Relaxed crystal structures

CuAsTe2 (Pnma), relaxed in r2SCAN+rVV10:
{"group": "Pnma", "cell": {"a": 6.639, "b": 4.127, "c": 15.529}, "sites": [["Cu", "4c", 0.7554, 0.75, 0.1718], ["As", "4c", 0.2465, 0.25, 0.0652], ["Te", "4c", 0.638, 0.25, 0.0917], ["Te", "4c", 0.1364, 0.75, 0.1726]]}

CuSiTe2 (C2/m), relaxed in r2SCAN+rVV10:
{"group": "C2/m", "cell": {"a": 14.851, "b": 4.085, "c": 7.047, "beta": 98.58}, "sites": [["Cu", "4i", 0.7065, 0, 0.5287], ["Si", "4i", 0.0795, 0, 0.0383], ["Te", "4i", 0.1135, 0, 0.3984], ["Te", "4i", 0.6451, 0, 0.8817]]}

CuAsTe2 (Cc), relaxed in r2SCAN+rVV10:
{"group": "Cc", "cell": {"a": 8.63, "b": 8.008, "c": 7.072, "beta": 115.32}, "sites": [["Cu", "4a", 0, 0.125, 0], ["As", "4a", 0.5169, 0.0809, 1.0131], ["Te", "4a", 0.328, 0.1538, 0.219], ["Te", "4a", 0.9028, 0.1466, 0.2927]]}

CuAsTe2 (C2/m), relaxed in r2SCAN+rVV10:
{"group": "C2/m", "cell": {"a": 15.959, "b": 4.149, "c": 6.566, "beta": 95.77}, "sites": [["Cu", "4i", 0.0888, 0, 0.1894], ["As", "4i", 0.6824, 0, 0.7306], ["Te", "4i", 0.6641, 0, 0.3279], ["Te", "4i", 0.0753, 0, 0.7998]]}

LiAsTe2 (C2/m), relaxed in r2SCAN+rVV10:
{"group": "C2/m", "cell": {"a": 18.207, "b": 4.136, "c": 5.951, "beta": 92.18}, "sites": [["Li", "4i", 0.0839, 0, 0.2349], ["As", "4i", 0.6806, 0, 0.7844], ["Te", "4i", 0.6924, 0, 0.2253], ["Te", "4i", 0.0792, 0, 0.7291]]}

CuSbTe2 (Cmc21), relaxed in r2SCAN+rVV10:
{"group": "Cmc2_1", "cell": {"a": 4.272, "b": 16.336, "c": 6.749}, "sites": [["Cu", "4a", 0, 0.9159, 0.737], ["Sb", "4a", 0, 0.3223, 0.2098], ["Te", "4a", 0, 0.3415, 0.6282], ["Te", "4a", 0, 0.936, 0.1094]]}

CuGaSb2 (Pca21), relaxed in r2SCAN+rVV10:
{"group": "Pca2_1", "cell": {"a": 7.575, "b": 6.145, "c": 8.034}, "sites": [["Cu", "4a", 0.0919, 0.2199, 0.872], ["Ga", "4a", 0.9044, 0.2829, 0.1137], ["Sb", "4a", 0.082, 0.8899, 0.1068], ["Sb", "4a", 0.9056, 0.6144, 0.8831]]}

CuSbTe2 (P3m1), relaxed in r2SCAN+rVV10:
{"group": "P3m1", "cell": {"a": 4.304, "c": 6.989}, "sites": [["Sb", "1a", 0, 0, 0.98], ["Te", "1b", "1/3", "2/3", 0.2713], ["Te", "1c", "2/3", "1/3", 0.7436], ["Cu", "1c", "2/3", "1/3", 0.3772]]}

CuSbTe2 (R-3m), relaxed in r2SCAN+rVV10:
{"group": "R-3m", "cell": {"a": 4.242, "c": 42.946}, "sites": [["Sb", "6c", 0, 0, 0.0899], ["Te", "6c", 0, 0, 0.7955], ["Te", "6c", 0, 0, 0.3753], ["Cu", "6c", 0, 0, 0.6849]]}

CuSbTe2 (C2/m), relaxed in r2SCAN+rVV10:
{"group": "C2/m", "cell": {"a": 7.502, "b": 4.23, "c": 13.967, "beta": 87.15}, "sites": [["Cu", "4i", 0.7311, 0, 0.0534], ["Sb", "4i", 0.0604, 0, 0.2711], ["Te", "4i", 0.6972, 0, 0.3903], ["Te", "4i", 0.3808, 0, 0.1228]]}

CuSbTe2 (P63mc), relaxed in r2SCAN:
{"group": "P6_3mc", "cell": {"a": 4.314, "c": 14.14}, "sites": [["Sb", "2b", "1/3", "2/3", 0], ["Te", "2b", "1/3", "2/3", 0.645], ["Te", "2a", 0, 0, 0.3824], ["Cu", "2a", 0, 0, 0.1997]]}
